Relaxed structures: amorphous SiO2/HfO2 with an oxide layer of 75% Ta and 25% Nd

Each slab has the added oxide between SiO2 below and HfO2 above. Learned potentials melted, quenched and relaxed it. DFT then relaxed only its middle, for up to 12 steps.

A slab (Hf24Nd2O114Si24Ta6), relaxed in r2SCAN:
170
Lattice="10.5 0 0 0 10.5 0 0 0 29" pbc="T T F"
O 2.867 2.865 5.042
O 5.545 3.432 5.009
O 0.218 3.483 5.004
O 0.972 0.906 5.141
O 7.656 1.917 5.078
O 0.403 8.743 5.197
O 8.999 10.304 5.197
O 10.279 6.094 5.315
O 8.203 4.44 5.413
Si 1.363 2.436 5.531
Si 7.058 3.302 5.625
O 2.228 7.192 5.727
Si 0.024 10.211 5.719
Si 9.795 4.607 5.764
Si 7.805 0.562 5.942
Si 4.264 2.882 5.888
Si 0.621 7.326 5.938
O 6.435 10.212 5.938
O 4.045 9.175 6.188
O 4.459 1.349 6.417
Si 3.308 7.849 6.736
Si 5.028 10.358 6.721
O 4.31 6.599 7.026
O 4.238 3.925 7.146
O 1.403 2.57 7.152
O 6.815 3.069 7.196
O 10.083 4.404 7.376
O 0.079 10.281 7.356
O 8.265 0.832 7.487
O 0.199 7.421 7.522
O 2.075 5.135 7.557
Si 3.682 5.298 7.779
Si 1.043 3.939 7.952
O 2.537 8.238 8.125
O 5.268 10.115 8.3
Si 9.358 0.05 8.409
Si 6.699 3.191 8.812
Si 1.141 7.75 8.795
O 8.62 9.218 8.872
O 6.582 4.788 9.085
O 3.99 5.579 9.345
O 5.472 2.391 9.487
O 0.778 3.636 9.495
O 10.012 0.888 9.628
O 7.933 2.697 9.745
O 7.649 7.05 9.731
O 1.275 6.442 9.752
Si 5.133 9.668 9.84
O 0.611 8.855 9.868
O 4.522 8.176 9.951
O 3.125 2.944 10.191
Si 7.901 8.577 10.152
Si 7.097 5.671 10.333
O 4.256 0.345 10.537
Si 4.387 6.661 10.496
O 6.614 9.493 10.509
Si 4.38 1.983 10.627
Si 1.702 3.393 10.794
Si 10.389 1.145 11.157
O 8.191 4.811 11.17
O 5.777 6.147 11.208
Si 8.116 3.155 11.311
Si 1.637 6.307 11.338
O 8.917 8.551 11.408
Si 0.026 8.742 11.4
O 1.16 2.07 11.57
O 3.19 6.668 11.564
O 1.514 4.726 11.716
O 9.214 2.037 11.853
O 0.19 10.27 11.992
O 0.739 7.452 12.096
O 4.503 2.347 12.187
O 6.892 2.917 12.297
O 4.932 4.78 13.471
O 9.431 4.043 13.576
Ta 5.582 2.957 13.682
O 4.552 7.86 13.753
Nd 0.06 1.824 14.294
Ta 5.547 6.348 14.255
O 2.275 1.08 14.398
O 5.577 1.111 14.369
O 7.395 6.061 14.486
O 1.676 8.971 14.781
O 7.038 3.274 14.904
O 2.36 6.319 14.935
O 1.477 3.57 14.994
Ta 8.677 4.599 15.086
O 8.982 0.394 15.198
Ta 3.123 8.102 15.214
Ta 3.796 1.091 15.325
O 4.335 2.966 15.452
O 10.133 5.763 15.74
O 4.218 9.729 15.656
Hf 7.339 1.309 15.91
O 9.411 2.992 15.934
O 4.869 6.429 15.899
Ta 1.51 5.03 15.968
O 6.417 10.42 17.002
O 3.608 1.19 17.272
O 3.013 4.821 17.309
O 3.19 8.022 17.253
O 6.282 2.302 17.41
Nd 9.685 9.807 17.398
O 8.416 4.681 17.532
O 8.406 7.879 17.508
O 8.519 1.293 17.649
O 0.652 1.379 17.569
O 0.564 7.847 17.586
Hf 4.511 3.115 17.745
O 0.543 4.613 17.717
O 5.619 4.796 17.725
Hf 4.626 9.715 17.768
O 5.687 8.03 17.863
Hf 9.667 2.901 18.036
Hf 4.48 6.42 18.017
Hf 9.615 6.372 17.984
O 2.961 9.883 19.031
Hf 1.827 1.118 19.14
Hf 7.032 1.156 19.109
O 2.962 2.917 19.133
Hf 1.757 8.175 19.134
Hf 7.047 4.611 19.194
Hf 7.211 8.124 19.19
Hf 1.863 4.651 19.268
O 8.164 9.883 19.277
O 2.952 6.432 19.365
O 8.216 2.931 19.486
O 8.231 6.337 19.502
O 5.584 2.941 19.636
O 0.412 6.362 19.646
O 0.51 9.898 19.555
O 5.587 10.116 19.561
O 0.469 2.935 19.665
O 5.68 6.352 19.688
O 1.56 1.17 21.286
O 6.809 1.169 21.284
O 1.562 4.671 21.287
O 6.812 4.671 21.287
O 1.561 8.17 21.286
O 6.811 8.17 21.287
O 4.282 1.168 21.481
O 9.533 1.168 21.48
O 4.282 4.666 21.481
O 9.534 4.667 21.482
O 4.283 8.165 21.482
O 9.533 8.167 21.482
Hf 0.148 2.917 21.77
Hf 5.396 2.917 21.769
Hf 0.147 6.418 21.77
Hf 5.398 6.417 21.771
Hf 0.147 9.917 21.769
Hf 5.396 9.917 21.769
Hf 2.811 1.166 22.87
Hf 8.06 1.166 22.87
Hf 2.811 4.665 22.872
Hf 8.062 4.665 22.871
Hf 2.811 8.164 22.871
Hf 8.061 8.165 22.87
O 1.515 2.919 23.244
O 6.765 2.919 23.242
O 1.514 6.421 23.246
O 6.764 6.42 23.245
O 1.515 9.919 23.243
O 6.764 9.921 23.242
O 3.957 2.916 23.295
O 9.207 2.915 23.294
O 3.956 6.413 23.294
O 9.206 6.415 23.294
O 3.956 9.915 23.292
O 9.206 9.915 23.292

A slab (Hf24Nd2O114Si24Ta6), relaxed in r2SCAN:
170
Lattice="10.5 0 0 0 10.5 0 0 0 30" pbc="T T F"
O 1.528 5.65 5.454
O 10.086 7.745 5.553
O 7.409 8.107 5.641
O 4.692 8.739 5.595
O 2.846 0.21 5.702
O 0.362 1.265 5.729
O 2.357 2.89 5.655
O 3.949 4.829 6.079
Si 0.961 7.053 6.135
O 2.122 8.178 6.074
O 8.904 10.155 6.123
Si 1.901 1.433 6.217
Si 2.369 4.428 6.209
Si 8.849 8.543 6.274
Si 3.306 9.261 6.301
O 8.444 2.309 6.354
O 6.804 4.389 6.367
Si 5.981 8.136 6.405
Si 9.491 1.085 6.574
Si 5.364 5.053 6.848
O 5.612 6.641 6.888
Si 8.04 3.655 7.178
O 9.398 4.539 7.43
O 1.598 4.3 7.664
O 0.579 6.617 7.652
O 6.166 9.104 7.713
O 1.927 1.31 7.85
O 8.875 8.168 7.848
O 3.611 9.394 7.9
O 9.86 1.13 8.162
Si 0.256 5.11 8.168
O 5.057 4.369 8.279
O 7.438 3.297 8.655
O 7.523 5.972 8.698
Si 4.966 9.235 8.791
Si 7.917 7.42 8.861
Si 0.757 1.27 8.966
Si 6.083 3.735 9.396
O 4.652 7.862 9.669
O 0.176 5.168 9.764
O 5.31 10.401 9.813
O 0.523 2.604 9.901
O 1.095 0.109 10.008
O 5.312 2.46 10.021
O 7.525 8.281 10.128
O 6.587 4.555 10.704
Si 0.209 3.91 10.787
Si 5.454 1.113 10.882
Si 4.296 7.395 11.189
O 3.71 5.855 11.386
O 9.247 3.989 11.55
Si 0.62 10.43 11.551
O 6.863 0.98 11.689
Si 7.798 4.774 11.733
Si 7.328 7.776 11.681
O 0.502 8.826 11.726
O 9.695 0.641 11.812
O 1.477 4.07 11.834
O 3.12 8.305 11.838
O 4.234 1.04 11.923
O 8.092 6.366 11.858
O 5.712 7.668 12.01
Si 2.469 5.312 12.334
O 1.313 6.463 12.38
Si 1.65 8.04 12.542
O 8.087 8.941 12.455
O 1.796 0.409 12.577
Ta 8.139 0.278 12.968
O 7.14 4.316 13.148
Si 3.292 0.633 13.167
O 2.864 5.013 13.863
O 4.008 9.908 13.984
O 8.175 2.019 14.132
O 1.602 8.422 14.08
O 3.151 1.886 14.189
O 6.736 10.145 14.214
O 9.596 10.429 14.331
O 6.856 7.441 14.518
Ta 5.429 8.861 14.756
O 5.531 2.654 14.941
Ta 7.171 3.576 14.871
Nd 0.585 4.648 14.882
O 4.367 7.168 14.962
O 9.583 7.34 14.977
O 8.771 4.856 15.212
Hf 0.264 9.077 15.382
Si 4.012 2.366 15.467
O 0.253 2.648 15.699
Ta 8.027 6.672 15.686
Hf 9.312 1.413 15.81
Ta 3.635 5.708 15.891
O 3.489 3.785 16.042
O 1.855 6.161 16.111
O 1.795 10.316 16.107
O 6.436 4.95 16.161
O 5.568 9.131 16.544
O 4.019 1.262 16.642
O 7.819 2.645 16.627
O 9.653 10.259 16.814
O 0.336 8.046 17.106
O 7.871 7.836 17.161
Ta 2.768 0.111 17.625
O 3.912 6.059 17.724
Hf 6.897 3.837 18.041
O 2.917 8.722 18.137
Hf 1.627 6.954 18.223
O 1.096 5.037 18.416
Hf 6.531 8.951 18.373
O 8.044 5.287 18.519
Hf 9.737 9.02 18.563
O 7.915 10.377 18.594
O 0.955 10.257 18.651
O 5.038 3.896 18.817
O 4.735 10.239 18.799
O 2.638 1.59 18.961
O 7.106 2.444 19.528
O 0.199 7.53 19.496
O 5.432 7.617 19.506
O 8.062 8.103 19.655
Hf 4.474 5.606 19.778
O 0.173 2.566 19.999
O 2.891 6.994 19.997
Hf 3.828 8.731 19.971
Nd 4.721 1.773 20.059
Hf 0.961 4.339 20.168
Hf 1.121 0.873 20.258
Hf 8.006 0.889 20.307
Hf 8.141 6.243 20.275
O 2.958 4.494 20.726
O 6.342 5.339 20.735
O 9.81 10.401 20.672
O 6.343 0.003 20.817
O 9.756 5.132 20.826
O 2.852 10.299 20.851
O 1.08 1.131 22.434
O 4.581 1.13 22.436
O 8.083 1.133 22.435
O 1.083 6.38 22.433
O 4.582 6.38 22.431
O 8.081 6.382 22.433
O 1.086 3.854 22.63
O 4.584 3.853 22.631
O 8.084 3.855 22.629
O 1.088 9.105 22.631
O 4.584 9.104 22.631
O 8.084 9.106 22.63
Hf 2.834 4.968 22.918
Hf 6.334 4.969 22.917
Hf 9.835 4.969 22.916
Hf 2.836 10.219 22.921
Hf 6.334 10.219 22.92
Hf 9.836 10.219 22.918
Hf 1.084 2.382 24.019
Hf 4.584 2.383 24.02
Hf 8.084 2.383 24.019
Hf 1.085 7.632 24.018
Hf 4.584 7.631 24.018
Hf 8.083 7.633 24.018
O 2.832 1.091 24.39
O 6.334 1.09 24.39
O 9.834 1.087 24.391
O 2.834 3.532 24.448
O 6.335 3.531 24.445
O 9.834 3.528 24.441
O 2.836 6.34 24.387
O 6.332 6.339 24.388
O 9.833 6.337 24.388
O 2.835 8.781 24.45
O 6.334 8.78 24.446
O 9.835 8.777 24.441

A slab (Hf24Nd2O114Si24Ta6), relaxed in r2SCAN:
170
Lattice="10.5 0 0 0 10.5 0 0 0 30" pbc="T T F"
O 2.196 9.582 5.405
O 3.457 1.497 5.544
O 4.907 9.695 5.563
O 2.229 6.995 5.69
O 3.56 4.339 5.787
O 10.252 8.343 5.92
Si 3.481 10.419 5.975
Si 1.383 8.343 6.124
O 7.583 8.795 6.175
Si 3.714 2.834 6.474
Si 2.72 5.62 6.454
Si 6.082 9.27 6.64
O 10.402 2.577 6.685
O 9.355 0.16 6.76
O 1.267 4.969 6.774
Si 9.071 9.065 6.831
O 5.261 2.635 6.994
Si 0.986 3.529 7.448
O 6.335 0.138 7.455
Si 9.438 1.567 7.541
O 5.471 8.047 7.504
O 2.467 2.821 7.571
O 3.37 10.364 7.615
O 7.912 2.169 7.694
O 3.667 6.087 7.7
O 1.453 8.596 7.73
Si 6.341 1.71 7.81
O 9.073 8.654 8.419
Si 4.519 7.212 8.512
Si 2.511 9.425 8.633
O 0.241 3.894 8.822
O 10.253 1.353 8.935
O 9.43 6.233 9.16
O 3.45 8.221 9.223
O 5.908 1.717 9.373
O 5.342 6.524 9.699
Si 9.058 7.704 9.689
O 1.734 10.249 9.751
Si 10.034 4.894 9.877
Si 0.718 0.941 10.154
O 7.583 7.69 10.27
O 1.613 2.214 10.538
O 8.813 4.059 10.556
O 10.028 8.281 10.845
Si 6.352 6.896 10.908
Si 5.702 1.679 10.97
O 0.535 5.408 11.029
O 4.174 2.096 11.273
O 2.924 4.431 11.282
O 10.347 0.377 11.441
Si 2.77 2.832 11.488
O 6.773 5.469 11.53
O 2.68 7.014 11.545
O 6.743 2.76 11.57
O 5.988 0.215 11.66
Si 7.629 4.102 11.666
Si 1.932 5.609 11.824
O 3.74 9.432 11.933
O 5.822 7.954 12
Si 10.369 9.306 12.036
Si 5.286 9.44 12.414
Si 2.764 8.298 12.533
O 1.351 9.038 12.553
O 2.169 2.664 12.968
O 8.292 4.091 13.147
O 1.623 5.647 13.414
O 9.448 9.334 13.365
O 5.245 9.49 14.029
Nd 9.707 1.238 14.117
O 8.31 6.569 14.056
O 3.201 7.829 14.053
Si 7.756 5.039 14.391
O 4.064 2.054 14.735
O 6.214 4.96 14.656
Ta 2.367 2.808 14.841
O 0.316 3.319 14.76
O 0.579 7.783 14.891
O 1.382 1.042 15.001
Ta 9.13 7.953 15.011
Ta 1.825 6.427 15.195
O 7.968 1.462 15.308
O 7.806 9.175 15.342
O 2.959 4.601 15.407
Ta 4.451 8.7 15.617
O 8.619 4.605 15.687
Si 10.11 4.102 15.993
O 5.531 7.364 16.029
O 0.589 5.39 16.232
O 10.025 10.44 16.317
O 2.928 7.407 16.443
O 3.041 10.088 16.377
Hf 4.545 1.322 16.54
Nd 4.969 5.081 16.523
O 5.696 10.195 16.483
Hf 7.762 0.142 16.687
Ta 1.301 0.354 16.836
O 9.234 7.404 16.79
O 2.547 2.187 16.871
O 5.865 2.727 16.926
O 9.937 2.963 17.13
O 1.068 9.315 18.303
O 4.184 6.312 18.407
O 8.262 9.344 18.422
O 0.955 1.304 18.526
O 7.988 1.408 18.451
O 4.405 1.334 18.61
Hf 9.843 7.98 18.637
O 4.264 9.121 18.594
O 4.435 3.837 18.735
O 1.027 6.755 18.664
O 7.991 3.885 18.8
Hf 2.864 7.728 18.812
O 0.928 3.806 18.925
Hf 6.223 2.632 18.97
Ta 9.641 2.745 19.033
Hf 2.707 2.632 19.09
O 9.43 6.441 19.9
O 6.252 6.344 20.103
Hf 4.53 10.309 20.119
Hf 7.903 10.383 20.128
Hf 4.495 5.339 20.167
Hf 0.981 5.382 20.188
Hf 1.006 10.442 20.187
O 6.242 1.121 20.27
O 9.71 1.238 20.276
Hf 7.829 5.29 20.292
O 2.674 1.151 20.42
O 2.752 6.448 20.476
O 9.821 9.126 20.53
O 2.612 9.099 20.585
O 6.182 3.844 20.667
O 2.715 3.933 20.664
O 9.699 3.92 20.654
O 6.262 9.209 20.667
O 0.96 5.046 22.309
O 4.46 5.045 22.31
O 7.962 5.047 22.309
O 0.96 10.294 22.291
O 4.457 10.293 22.29
O 7.959 10.294 22.293
O 0.962 2.523 22.5
O 4.465 2.52 22.499
O 7.963 2.523 22.501
O 0.961 7.768 22.492
O 4.462 7.768 22.493
O 7.961 7.768 22.492
Hf 2.713 3.637 22.795
Hf 6.213 3.637 22.796
Hf 9.712 3.639 22.795
Hf 2.711 8.885 22.775
Hf 6.212 8.885 22.775
Hf 9.712 8.884 22.775
Hf 0.962 1.048 23.878
Hf 4.462 1.046 23.878
Hf 7.963 1.048 23.88
Hf 0.961 6.304 23.888
Hf 4.461 6.305 23.889
Hf 7.961 6.305 23.89
O 2.713 10.26 24.244
O 6.21 10.259 24.242
O 9.714 10.257 24.243
O 2.713 2.198 24.315
O 6.214 2.197 24.317
O 9.712 2.197 24.317
O 2.709 5.012 24.264
O 6.211 5.013 24.264
O 9.71 5.012 24.264
O 2.71 7.454 24.308
O 6.211 7.455 24.311
O 9.711 7.454 24.31

A slab (Hf24Nd2O114Si24Ta6), relaxed in r2SCAN:
170
Lattice="10.5 0 0 0 10.5 0 0 0 30" pbc="T T F"
O 2.8 1.732 5.311
O 3.78 4.45 5.404
O 2.109 9.531 5.543
O 5.702 6.305 5.659
O 2.849 6.98 5.736
Si 3.501 2.99 6.093
Si 4.111 5.93 6.055
O 8.087 7.658 6.129
Si 2.239 0.499 6.242
O 0.204 7.961 6.441
Si 1.842 8.138 6.385
O 8.111 5.045 6.532
Si 7.133 6.383 6.531
O 4.866 2.257 6.583
O 9.102 10.183 6.647
O 0.777 1.049 6.668
Si 9.228 8.556 6.899
O 8.94 2.442 6.956
Si 9.775 1.052 7.256
O 2.535 3.349 7.358
O 3.264 0.193 7.523
Si 8.142 3.76 7.557
O 4.159 5.885 7.679
O 6.579 3.515 7.835
O 2.259 8.384 7.954
Si 5.511 2.351 8.058
O 6.653 6.576 8.073
O 4.837 8.443 8.087
Si 3.508 9.333 8.417
Si 5.133 6.892 8.522
O 8.918 8.432 8.489
O 6.283 1.079 8.703
O 9.939 0.973 8.876
Si 2.794 3.078 8.927
O 4.367 2.756 9.126
O 8.663 4.085 9.068
O 1.718 2.064 9.468
O 2.853 4.434 9.871
O 3.492 9.755 9.944
O 4.654 6.495 10.017
Si 8.537 8.738 10.027
Si 0.316 1.615 10.108
Si 6.813 0.857 10.216
O 7.944 10.228 10.222
Si 8.55 3.439 10.547
O 7.477 2.234 10.696
Si 4.066 5.115 10.746
O 7.335 7.818 10.658
O 10.023 2.832 10.825
O 9.913 8.583 10.841
O 5.502 4.315 10.991
O 5.562 0.456 11.169
O 0.751 0.652 11.313
Si 4.311 9.932 11.323
O 8.064 4.529 11.642
O 4.91 8.492 11.761
O 1.3 6.933 11.941
Si 6.394 7.846 11.99
Si 6.531 4.755 12.162
Si 0.186 8.045 12.151
O 3.21 0.051 12.319
O 3.561 5.295 12.25
Si 1.616 0.189 12.592
O 6.33 6.331 12.558
O 0.978 9.261 12.936
O 7.001 8.832 13.137
O 9.569 7.482 13.185
O 6.287 3.924 13.548
Nd 2.335 6.202 13.716
O 1.509 1.217 13.856
O 6.725 1.245 14.161
O 3.818 2.424 14.302
O 4.758 9.708 14.643
Ta 6.572 9.925 14.637
O 1.543 3.705 14.797
Si 2.277 2.231 14.851
Ta 5.574 2.658 14.855
O 4.374 6.92 14.884
Hf 9.349 7.362 15.084
O 0.291 5.844 15.288
O 7.538 6.436 15.259
O 8.352 9.17 15.356
O 0.452 8.697 15.517
Ta 5.78 6.063 15.698
O 5.434 4.273 15.981
Si 0.783 4.502 16.053
O 2.348 1.798 16.391
O 5.668 1.788 16.524
O 9.959 3.686 16.602
O 6.34 9.629 16.603
Nd 4.125 8.951 16.723
O 8.914 1 16.888
O 2.283 7.373 17.044
O 1.936 4.757 17.154
O 5.554 6.951 17.338
O 9.512 7.543 17.305
Ta 0.84 8.618 17.294
Hf 8.236 9.532 17.367
O 2.082 10.015 17.594
Ta 9.284 2.459 17.883
Hf 2.454 1.457 18.345
O 7.46 3.034 18.284
Hf 5.836 1.638 18.528
O 4.028 2.678 18.547
O 10.094 9.761 18.464
O 0.567 2.197 18.624
O 4.305 0.112 18.657
Hf 2.212 6.095 18.667
O 7.319 0.234 18.847
O 7.505 8.131 18.797
O 4.163 5.337 18.908
O 0.255 5.217 18.965
O 7.382 5.634 18.999
O 3.836 7.792 19.181
Ta 5.639 6.661 19.333
Hf 9.217 6.666 19.256
O 0.903 7.685 19.259
O 9.199 2.882 19.988
O 2.285 2.664 20.34
O 5.827 2.807 20.306
Hf 0.544 3.764 20.347
Hf 3.987 3.819 20.299
Hf 7.503 4 20.269
Hf 4.092 9.43 20.337
Hf 0.248 9.375 20.37
Hf 7.473 9.426 20.411
O 5.789 8.032 20.638
O 2.183 10.208 20.646
O 2.235 5.22 20.7
O 9.204 8.036 20.673
O 5.694 5.341 20.831
O 5.715 0.043 20.886
O 9.196 0.064 20.89
O 9.137 5.278 20.877
O 0.454 4.088 22.482
O 3.955 4.087 22.479
O 7.455 4.086 22.48
O 0.454 9.337 22.478
O 3.955 9.335 22.479
O 7.454 9.336 22.48
O 0.455 1.364 22.676
O 3.955 1.363 22.675
O 7.455 1.364 22.677
O 0.456 6.615 22.673
O 3.955 6.614 22.677
O 7.456 6.613 22.676
Hf 2.204 0.251 22.961
Hf 5.705 0.25 22.963
Hf 9.204 0.252 22.963
Hf 2.204 5.501 22.964
Hf 5.705 5.501 22.964
Hf 9.206 5.501 22.964
Hf 0.455 2.837 24.064
Hf 3.955 2.837 24.062
Hf 7.455 2.838 24.064
Hf 0.455 8.086 24.062
Hf 3.955 8.087 24.064
Hf 7.456 8.086 24.063
O 2.208 4.131 24.436
O 5.701 4.131 24.437
O 9.202 4.133 24.438
O 2.203 9.381 24.434
O 5.704 9.381 24.437
O 9.204 9.381 24.436
O 2.204 1.69 24.487
O 5.705 1.691 24.488
O 9.205 1.692 24.489
O 2.204 6.941 24.489
O 5.706 6.941 24.488
O 9.207 6.94 24.489

A slab (Hf24Nd2O114Si24Ta6), relaxed in r2SCAN:
170
Lattice="10.5 0 0 0 10.5 0 0 0 30" pbc="T T F"
O 2.996 5.014 5.166
O 5.246 6.572 5.506
O 5.366 3.873 5.567
Si 4.455 5.193 5.869
O 0.257 4.085 6.13
O 7.318 8.254 6.101
Si 1.819 4.564 6.233
O 7.016 1.911 6.305
O 10.146 8.079 6.455
Si 5.887 7.631 6.591
O 3.101 0.407 6.687
Si 5.922 2.995 6.827
O 2.465 3.141 6.754
O 4.772 8.794 6.844
O 1.563 6.036 6.897
Si 8.675 8.676 6.939
O 8.685 10.321 6.988
Si 8.118 1.306 7.339
Si 0.922 7.451 7.336
O 2.119 8.527 7.273
Si 3.167 1.871 7.435
Si 3.418 9.474 7.42
O 9.255 2.443 7.45
O 4.248 5.209 7.527
O 4.739 2.2 7.583
Si 10.026 3.853 7.584
O 6.521 4.073 7.918
O 9.201 5.213 7.984
O 6.17 6.789 7.965
Si 5.619 5.339 8.437
O 8.483 7.932 8.364
O 0.644 3.569 8.738
O 7.323 1.287 8.754
O 0.328 7.123 8.829
O 2.486 1.594 8.89
Si 9.276 6.598 8.883
O 3.622 9.763 9.023
Si 2.675 0.271 9.807
O 5.248 5.333 9.971
O 1.272 10.008 10.055
O 9.186 10.435 10.142
Si 7.805 0.803 10.225
Si 0.619 3.36 10.364
O 8.673 6.429 10.406
O 0.53 1.815 10.816
O 6.528 0.075 10.873
Si 0.097 0.248 10.881
O 2.019 3.987 10.962
O 3.441 0.68 11.138
O 9.796 4.025 11.063
O 8.238 1.97 11.23
O 7.054 4.142 11.421
Si 5.798 5.131 11.46
Si 8.461 3.43 11.837
Si 8.108 6.815 11.893
O 6.458 6.522 12.012
O 4.469 4.561 12.249
O 8.366 8.373 12.212
Si 2.922 3.971 12.3
O 0.186 10.287 12.421
Si 6.223 10.492 12.46
Si 3.593 0.995 12.688
O 5.498 9.097 12.764
O 2.929 2.462 12.947
O 5.184 1.14 12.983
O 8.763 6.032 13.149
O 7.628 0.082 13.272
O 8.587 3.455 13.434
O 2.248 4.736 13.544
O 3.708 7.198 13.625
O 2.768 10.459 13.584
Si 8.282 9.143 13.653
Ta 0.962 9.954 14.169
Ta 5.292 7.934 14.292
O 9.649 9.098 14.51
O 7.284 8.373 14.696
Ta 8.746 4.927 14.771
Hf 3.639 5.565 14.798
O 5.579 6.177 14.982
O 1.647 8.467 15.116
O 0.776 0.911 15.204
Nd 1.655 3.014 15.251
O 10.386 4.417 15.276
O 4.126 3.65 15.485
O 4.588 8.805 15.773
O 7.491 4.117 15.955
O 8.123 0.055 16.081
O 8.672 6.502 16.105
O 2.287 6 16.154
Hf 5.696 3.329 16.716
Hf 8.489 8.657 16.66
Ta 1.441 7.647 16.846
O 10.437 8.741 17.131
Si 8.244 0.935 17.413
O 6.637 8.028 17.43
O 1.547 3.182 17.474
O 6.912 1.849 17.637
O 9.644 1.735 17.662
O 5.83 5.069 17.66
Ta 4.852 8.646 17.719
Hf 7.771 5.758 17.827
O 2.842 8.322 17.837
O 0.507 6.46 18.165
O 4.938 10.363 18.23
O 4.602 2.938 18.362
O 8.404 10.204 18.503
Ta 0.768 1.801 18.723
O 8.795 4.346 18.671
O 2.339 0.768 18.782
Hf 1.467 4.798 18.778
O 3.263 5.466 18.839
O 8.605 7.34 18.857
O 4.828 7.566 19.313
Hf 5.026 4.674 19.546
Hf 5.351 1.378 19.614
O 0.857 3.223 19.902
O 6.804 5.626 19.914
Hf 10.262 7.237 20.134
O 0.268 0.547 20.157
O 6.269 3.123 20.288
O 1.369 8.554 20.3
O 6.639 10.488 20.363
Hf 8.623 0.246 20.493
Hf 8.134 4 20.543
O 1.329 5.974 20.5
Hf 3.022 7.18 20.482
Nd 6.855 7.825 20.615
Hf 2.289 10.441 20.648
O 3.875 1.462 20.881
O 8.885 2.165 20.991
O 9.105 8.855 21.049
O 9.212 5.693 21.092
O 3.754 9.058 21.093
O 4.231 5.661 21.15
O 2.641 0.309 22.733
O 7.892 0.309 22.722
O 2.642 3.787 22.731
O 7.893 3.786 22.724
O 2.654 7.297 22.728
O 7.905 7.297 22.718
O 5.17 0.299 22.928
O 10.422 0.299 22.929
O 5.171 3.793 22.928
O 10.422 3.792 22.929
O 5.181 7.297 22.916
O 10.433 7.296 22.919
Hf 4.054 2.046 23.219
Hf 9.305 2.045 23.212
Hf 4.066 5.545 23.21
Hf 9.318 5.544 23.206
Hf 4.065 9.047 23.212
Hf 9.318 9.046 23.204
Hf 1.396 0.297 24.32
Hf 6.649 0.298 24.311
Hf 1.397 3.792 24.319
Hf 6.649 3.792 24.312
Hf 1.403 7.295 24.312
Hf 6.655 7.295 24.304
O 0.248 2.045 24.742
O 2.692 2.048 24.701
O 5.5 2.047 24.741
O 7.942 2.047 24.691
O 0.259 5.549 24.736
O 2.7 5.545 24.683
O 7.95 5.544 24.674
O 5.51 5.55 24.732
O 0.258 9.042 24.735
O 2.699 9.048 24.684
O 5.511 9.044 24.734
O 7.95 9.049 24.673
